Relaxed structures from a DFT study of Si on In's site at the In core of the 30° Shockley partial in InP (F-43m)

They can include metastable forms and reference structures, such as a clean host or a free molecule. Learned potentials proposed many of the starting structures, and made any amorphous part.

The defect in the perfect supercell (In287P288Si), relaxed in r2SCAN:
576
Lattice="21.7031 -20.4618 0 21.7031 20.4618 0 0 0 16.707" pbc="T T T"
P 21.703 -17.903 0
In 24.116 -17.049 0
P 16.881 -14.499 0
P 24.119 -14.49 0
In 19.292 -13.642 0
In 26.531 -13.637 -0.001
P 12.058 -11.087 0.001
P 19.294 -11.084 0
In 14.469 -10.232 0.001
In 21.705 -10.229 0
In 28.949 -10.226 -0.001
P 14.469 -7.674 0.001
P 21.71 -7.671 0
In 9.644 -6.823 0.001
In 16.881 -6.82 0.001
In 24.122 -6.819 0
P 9.645 -4.265 0.001
P 16.88 -4.262 0.001
P 24.114 -4.261 0.001
P 38.583 -4.257 0.008
In 4.823 -3.411 0.001
In 12.056 -3.412 0.001
In 19.29 -3.407 0.001
In 26.522 -3.406 0.001
P 4.822 -0.852 0.001
P 12.056 -0.853 0.001
P 26.524 -0.851 0.001
P 40.992 -0.852 0.001
P 19.289 -0.848 0.001
In 0 0.003 -0.001
In 7.234 0 0
In 14.467 -0.001 0.001
In 21.701 0.002 0.001
In 28.933 0.002 0.001
In 36.172 -0.012 -0.001
P 7.234 2.56 0
P 14.467 2.559 0.001
P 21.701 2.56 0.001
P 28.937 2.558 0
In 9.644 3.41 0
In 16.878 3.414 0.002
In 24.113 3.411 0.001
In 31.351 3.402 0
In 38.582 3.405 -0.001
P 9.645 5.972 0.001
P 16.878 5.976 0.002
P 24.114 5.969 0.002
P 31.351 5.96 0
In 12.055 6.81 0
In 19.293 6.819 0.001
In 26.526 6.82 0.001
In 33.761 6.817 0
P 12.052 9.377 0.009
P 19.292 9.378 0.003
P 26.525 9.378 0.001
In 21.706 10.23 0.001
In 28.938 10.228 0.001
P 21.695 12.788 0.002
P 28.934 12.786 0.002
In 24.111 13.641 0.002
P 24.113 16.199 0.001
In 19.301 17.057 0
In 34.941 -6.803 2.048
In 20.5 -17.048 2.089
P 20.5 -14.491 2.088
P 27.73 -14.495 2.089
In 15.675 -13.643 2.088
In 22.912 -13.638 2.088
P 15.676 -11.085 2.088
P 22.916 -11.08 2.087
P 30.14 -11.087 2.09
In 10.852 -10.234 2.09
In 18.088 -10.23 2.089
In 25.327 -10.228 2.086
P 10.85 -7.676 2.09
P 18.09 -7.672 2.089
P 25.346 -7.67 2.08
P 32.554 -7.683 2.094
In 13.263 -6.822 2.09
In 20.501 -6.818 2.089
In 27.763 -6.821 2.073
P 6.027 -4.265 2.089
P 13.262 -4.264 2.09
P 20.497 -4.26 2.09
P 27.735 -4.264 2.085
P 34.975 -4.259 2.094
In 8.439 -3.412 2.089
In 15.673 -3.41 2.09
In 22.907 -3.408 2.09
In 30.139 -3.407 2.095
In 37.385 -3.399 2.099
P 1.202 -0.854 2.088
P 8.439 -0.853 2.089
P 15.673 -0.851 2.09
P 22.907 -0.85 2.09
P 30.146 -0.855 2.085
P 37.38 -0.848 2.09
In 3.616 -0.001 2.089
In 10.85 0 2.089
In 18.083 0.004 2.091
In 25.318 0.002 2.091
In 32.566 -0.029 2.073
In 39.794 0.005 2.091
P 32.562 2.532 2.08
P 3.615 2.557 2.088
P 10.851 2.56 2.088
P 18.083 2.565 2.091
P 25.319 2.559 2.09
P 39.791 2.56 2.089
In 6.027 3.408 2.089
In 13.262 3.411 2.089
In 20.496 3.412 2.09
In 27.731 3.411 2.09
In 34.968 3.404 2.086
P 13.261 5.973 2.089
P 20.495 5.971 2.091
P 27.731 5.968 2.09
P 34.968 5.961 2.087
In 8.437 6.815 2.091
In 22.908 6.821 2.09
In 30.145 6.816 2.089
In 15.661 6.851 2.074
P 15.649 9.427 2.057
P 22.905 9.379 2.091
P 30.143 9.374 2.09
In 10.843 10.22 2.099
In 18.076 10.238 2.08
In 25.319 10.23 2.09
P 18.032 12.796 2.056
P 25.313 12.788 2.091
In 20.464 13.643 2.074
In 27.729 13.638 2.091
P 20.492 16.199 2.089
In 22.908 17.051 2.089
P 14.456 12.797 4.141
P 21.703 -17.902 4.178
In 24.115 -17.051 4.178
P 16.883 -14.492 4.177
P 24.114 -14.493 4.177
In 19.294 -13.638 4.177
In 26.524 -13.643 4.178
P 12.059 -11.087 4.177
P 19.296 -11.081 4.177
P 26.526 -11.084 4.177
In 14.471 -10.232 4.177
In 21.707 -10.228 4.176
In 28.934 -10.234 4.179
P 14.471 -7.674 4.178
P 21.715 -7.67 4.174
P 28.942 -7.676 4.176
In 9.642 -6.824 4.179
In 16.884 -6.82 4.179
In 24.129 -6.82 4.17
In 31.346 -6.818 4.185
P 9.644 -4.265 4.178
P 16.88 -4.261 4.178
P 24.117 -4.263 4.176
P 31.351 -4.264 4.178
P 38.586 -4.26 4.18
In 4.82 -3.413 4.177
In 12.056 -3.412 4.178
In 19.291 -3.406 4.179
In 26.527 -3.411 4.176
In 33.758 -3.408 4.185
P 4.82 -0.855 4.177
P 12.056 -0.852 4.177
P 26.529 -0.854 4.176
P 33.765 -0.856 4.176
P 19.289 -0.846 4.18
P 40.996 -0.849 4.178
In 0.003 0.003 4.178
In 7.232 -0.004 4.177
In 14.467 0.001 4.177
In 21.701 0.003 4.179
In 28.939 0 4.176
In 36.174 0.005 4.179
P 7.232 2.555 4.177
P 14.467 2.562 4.177
P 21.701 2.562 4.18
P 28.94 2.556 4.176
P 36.174 2.559 4.177
In 9.643 3.405 4.177
In 16.873 3.428 4.173
In 24.113 3.412 4.179
In 31.356 3.397 4.17
In 38.586 3.414 4.178
P 9.643 5.965 4.178
P 16.866 5.993 4.166
P 24.112 5.97 4.18
P 31.353 5.956 4.174
In 12.052 6.815 4.179
In 19.284 6.828 4.175
In 26.525 6.82 4.179
In 33.763 6.817 4.176
P 12.055 9.375 4.18
P 19.277 9.388 4.172
P 26.523 9.378 4.18
In 14.46 10.239 4.172
In 21.694 10.235 4.175
In 28.937 10.226 4.179
P 21.675 12.793 4.166
P 28.932 12.785 4.18
In 16.87 13.647 4.172
In 24.096 13.64 4.173
P 24.11 16.197 4.177
In 19.295 17.058 4.179
In 20.5 -17.048 6.266
P 20.498 -14.491 6.266
P 27.729 -14.496 6.266
In 15.677 -13.639 6.266
In 22.909 -13.64 6.266
P 15.678 -11.082 6.266
P 22.91 -11.082 6.266
P 30.141 -11.088 6.266
In 10.853 -10.235 6.266
In 18.09 -10.229 6.266
In 25.32 -10.231 6.266
P 10.851 -7.676 6.266
P 18.095 -7.671 6.266
P 25.325 -7.673 6.266
P 32.559 -7.678 6.266
In 13.263 -6.822 6.266
In 20.508 -6.819 6.266
In 27.733 -6.82 6.266
In 34.965 -6.82 6.265
P 6.024 -4.267 6.266
P 13.262 -4.263 6.266
P 20.5 -4.26 6.266
P 27.734 -4.264 6.266
P 34.972 -4.265 6.266
In 8.437 -3.414 6.266
In 15.674 -3.409 6.266
In 22.911 -3.41 6.266
In 30.141 -3.408 6.266
In 37.381 -3.402 6.266
P 1.205 -0.852 6.266
P 8.437 -0.856 6.266
P 22.911 -0.852 6.266
P 30.146 -0.853 6.266
P 15.673 -0.849 6.266
P 37.381 -0.849 6.265
In 3.618 -0.001 6.266
In 10.849 -0.004 6.266
In 18.081 0.013 6.266
In 25.322 -0.001 6.266
In 32.556 0 6.266
In 39.793 0.006 6.266
P 3.616 2.557 6.266
P 10.849 2.556 6.266
P 18.076 2.576 6.266
P 25.322 2.557 6.266
P 32.559 2.554 6.266
P 39.791 2.561 6.266
In 6.027 3.407 6.266
In 13.259 3.408 6.266
In 20.492 3.418 6.266
In 27.735 3.409 6.266
In 34.969 3.412 6.266
P 13.26 5.968 6.266
P 20.488 5.978 6.265
P 27.733 5.965 6.266
P 34.969 5.968 6.266
In 8.436 6.815 6.266
In 15.667 6.83 6.265
In 22.903 6.825 6.266
In 30.149 6.81 6.266
P 15.663 9.392 6.265
P 22.897 9.384 6.266
P 30.145 9.369 6.266
In 10.845 10.225 6.266
In 18.078 10.236 6.265
In 25.313 10.232 6.266
P 18.069 12.794 6.265
P 25.3 12.789 6.266
In 20.486 13.644 6.266
In 27.719 13.637 6.266
P 20.496 16.2 6.266
In 22.909 17.053 6.266
In 31.347 -6.818 8.346
In 33.758 -3.408 8.346
P 21.703 -17.902 8.354
In 24.115 -17.051 8.354
P 16.883 -14.492 8.355
P 24.114 -14.493 8.355
In 19.294 -13.638 8.355
In 26.525 -13.643 8.354
P 12.059 -11.087 8.355
P 19.296 -11.081 8.355
P 26.526 -11.084 8.355
In 14.471 -10.232 8.355
In 21.707 -10.228 8.356
In 28.934 -10.234 8.352
P 14.471 -7.674 8.354
P 21.715 -7.67 8.358
P 28.942 -7.676 8.355
In 9.642 -6.824 8.353
In 16.884 -6.82 8.354
In 24.129 -6.82 8.361
P 9.644 -4.265 8.354
P 16.88 -4.261 8.354
P 24.117 -4.263 8.356
P 31.351 -4.264 8.354
P 38.586 -4.26 8.351
In 4.82 -3.413 8.355
In 12.056 -3.412 8.354
In 19.291 -3.406 8.353
In 26.527 -3.411 8.355
P 4.82 -0.855 8.355
P 12.056 -0.852 8.355
P 26.529 -0.854 8.355
P 33.765 -0.856 8.355
P 19.289 -0.846 8.351
P 40.996 -0.849 8.353
In 0.003 0.003 8.354
In 7.232 -0.003 8.355
In 14.467 0.001 8.355
In 21.701 0.003 8.352
In 28.939 0 8.355
In 36.175 0.005 8.352
P 7.232 2.555 8.355
P 14.466 2.561 8.355
P 21.701 2.562 8.351
P 28.94 2.556 8.356
P 36.174 2.559 8.354
In 9.643 3.405 8.354
In 16.873 3.428 8.358
In 24.113 3.412 8.352
In 31.356 3.397 8.361
In 38.586 3.414 8.354
P 9.643 5.965 8.353
P 16.866 5.993 8.364
P 24.112 5.97 8.351
P 31.353 5.956 8.357
In 12.052 6.815 8.352
In 19.284 6.828 8.356
In 26.525 6.82 8.352
In 33.763 6.817 8.356
P 12.055 9.375 8.351
P 19.277 9.388 8.359
P 26.523 9.378 8.352
In 14.46 10.239 8.358
In 21.694 10.235 8.356
In 28.937 10.226 8.352
P 14.456 12.797 8.39
P 21.675 12.793 8.365
P 28.932 12.785 8.352
In 16.87 13.646 8.358
In 24.096 13.64 8.358
P 24.109 16.198 8.355
In 19.295 17.058 8.352
In 20.5 -17.048 10.443
P 20.5 -14.491 10.444
P 27.73 -14.495 10.443
In 15.676 -13.643 10.444
In 22.912 -13.638 10.444
P 15.676 -11.085 10.444
P 22.916 -11.08 10.445
P 30.14 -11.087 10.44
In 10.852 -10.233 10.442
In 18.088 -10.23 10.444
In 25.327 -10.228 10.445
P 10.85 -7.676 10.442
P 18.09 -7.672 10.443
P 32.554 -7.683 10.437
In 13.263 -6.822 10.442
In 20.501 -6.818 10.443
P 6.027 -4.265 10.443
P 13.262 -4.264 10.442
P 20.497 -4.26 10.442
P 27.735 -4.264 10.446
P 34.975 -4.259 10.438
In 8.439 -3.412 10.443
In 15.673 -3.41 10.442
In 22.907 -3.408 10.442
In 30.139 -3.407 10.436
In 37.386 -3.399 10.432
P 1.202 -0.854 10.444
P 8.439 -0.853 10.444
P 15.673 -0.851 10.442
P 22.907 -0.85 10.441
P 30.146 -0.855 10.446
P 37.381 -0.848 10.44
In 3.616 -0.001 10.443
In 10.85 0 10.443
In 18.083 0.004 10.441
In 25.318 0.002 10.441
In 39.794 0.005 10.44
P 3.615 2.557 10.444
P 10.851 2.56 10.444
P 18.083 2.565 10.44
P 25.319 2.559 10.441
P 39.791 2.56 10.443
In 6.027 3.408 10.443
In 13.262 3.411 10.443
In 20.496 3.412 10.441
In 27.731 3.411 10.442
In 34.968 3.404 10.445
P 13.261 5.973 10.442
P 20.495 5.971 10.44
P 27.731 5.968 10.441
P 34.968 5.961 10.445
In 8.437 6.815 10.44
In 22.908 6.821 10.441
In 30.145 6.816 10.442
P 22.906 9.379 10.44
P 30.143 9.374 10.442
In 10.843 10.22 10.432
In 25.319 10.23 10.441
P 25.313 12.788 10.441
In 27.729 13.638 10.441
P 20.492 16.199 10.442
In 22.908 17.051 10.443
P 25.346 -7.67 10.452
In 27.763 -6.82 10.458
In 34.942 -6.803 10.483
In 32.566 -0.029 10.459
P 32.562 2.532 10.452
In 15.662 6.851 10.457
P 15.649 9.427 10.474
In 18.076 10.238 10.45
P 18.032 12.796 10.474
In 20.464 13.643 10.457
P 21.703 -17.903 12.532
In 24.116 -17.049 12.532
P 16.881 -14.499 12.532
P 24.119 -14.49 12.532
In 19.292 -13.642 12.532
In 26.531 -13.637 12.533
P 12.058 -11.087 12.531
P 19.294 -11.084 12.532
P 26.539 -11.077 12.534
In 14.469 -10.232 12.531
In 21.705 -10.229 12.532
In 28.949 -10.226 12.532
P 14.469 -7.674 12.531
P 21.71 -7.671 12.531
In 9.644 -6.823 12.531
In 16.881 -6.821 12.531
In 24.122 -6.819 12.532
In 31.408 -6.802 12.534
P 9.645 -4.265 12.531
P 16.88 -4.262 12.531
P 24.114 -4.261 12.531
P 31.343 -4.259 12.535
P 38.583 -4.257 12.523
In 33.763 -3.472 12.534
In 4.823 -3.411 12.531
In 12.056 -3.412 12.531
In 19.29 -3.407 12.53
In 26.522 -3.406 12.53
P 4.822 -0.852 12.531
P 12.056 -0.853 12.531
P 26.524 -0.851 12.53
P 40.992 -0.852 12.531
P 19.289 -0.848 12.53
In 0.001 0.003 12.532
In 7.234 0 12.532
In 14.467 -0.001 12.531
In 21.701 0.002 12.53
In 28.933 0.002 12.53
In 36.172 -0.012 12.532
P 36.172 2.544 12.534
P 7.234 2.56 12.532
P 14.468 2.559 12.53
P 21.701 2.56 12.53
P 28.937 2.558 12.531
In 9.644 3.41 12.532
In 16.878 3.414 12.529
In 24.113 3.411 12.53
In 31.351 3.402 12.532
In 38.582 3.405 12.532
P 9.645 5.972 12.531
P 16.878 5.976 12.529
P 24.113 5.969 12.529
P 31.351 5.96 12.531
In 12.055 6.811 12.531
In 19.293 6.819 12.53
In 26.526 6.82 12.53
In 33.761 6.817 12.531
P 12.052 9.377 12.523
P 19.292 9.378 12.528
P 26.525 9.378 12.53
In 21.706 10.23 12.53
In 28.938 10.228 12.53
P 21.695 12.788 12.529
P 28.934 12.786 12.53
In 24.111 13.641 12.529
P 24.113 16.199 12.531
In 19.301 17.057 12.531
P 28.995 -7.668 12.554
P 33.776 -0.909 12.554
In 14.44 10.257 12.578
In 16.846 13.66 12.578
P 14.35 12.873 12.731
In 20.489 -17.061 14.62
P 20.495 -14.501 14.62
P 27.749 -14.475 14.619
In 15.675 -13.643 14.62
In 22.907 -13.643 14.62
P 15.676 -11.086 14.62
P 22.913 -11.084 14.62
P 30.186 -11.039 14.619
In 10.852 -10.233 14.619
In 18.087 -10.231 14.62
In 25.323 -10.23 14.619
P 10.85 -7.675 14.62
P 18.089 -7.673 14.62
P 25.335 -7.671 14.619
P 32.79 -7.591 14.619
In 13.262 -6.822 14.62
In 20.5 -6.818 14.619
In 27.745 -6.817 14.619
Si 34.966 -6.82 14.62
P 34.967 -4.512 14.619
P 6.027 -4.265 14.62
P 13.262 -4.264 14.62
P 20.496 -4.26 14.619
P 27.728 -4.261 14.619
In 37.374 -3.47 14.619
In 8.439 -3.412 14.62
In 15.673 -3.41 14.62
In 22.906 -3.408 14.619
In 30.129 -3.401 14.619
P 8.439 -0.853 14.62
P 15.673 -0.851 14.619
P 22.906 -0.85 14.619
P 37.351 -0.907 14.619
P 1.207 -0.849 14.619
P 30.141 -0.85 14.619
In 3.621 0.006 14.62
In 10.85 -0.002 14.62
In 18.083 0.004 14.619
In 25.316 0.003 14.619
In 32.556 -0.014 14.619
In 39.77 -0.026 14.619
P 32.558 2.542 14.619
P 39.779 2.536 14.62
P 3.623 2.566 14.62
P 10.85 2.558 14.619
P 18.083 2.564 14.619
P 25.319 2.559 14.619
In 6.036 3.423 14.62
In 13.262 3.406 14.619
In 20.496 3.41 14.619
In 27.73 3.411 14.619
In 34.967 3.405 14.619
P 13.262 5.968 14.619
P 20.497 5.969 14.619
P 27.731 5.968 14.619
P 34.967 5.962 14.619
In 8.459 6.848 14.619
In 15.674 6.813 14.619
In 22.91 6.82 14.619
In 30.145 6.816 14.619
P 15.682 9.379 14.619
P 22.908 9.378 14.619
P 30.143 9.374 14.619
In 18.098 10.223 14.619
In 25.321 10.231 14.619
In 10.907 10.254 14.619
P 18.088 12.782 14.619
P 25.314 12.788 14.619
In 20.505 13.645 14.619
In 27.729 13.639 14.62
P 20.498 16.201 14.619
In 22.914 17.056 14.619
P 14.35 12.873 16.508
P 26.539 -11.077 16.705
P 28.995 -7.668 16.684
In 31.408 -6.802 16.704
P 31.343 -4.259 16.703
In 33.764 -3.472 16.704
P 33.776 -0.909 16.684
P 36.172 2.544 16.705
In 14.439 10.256 16.66
In 16.847 13.661 16.66
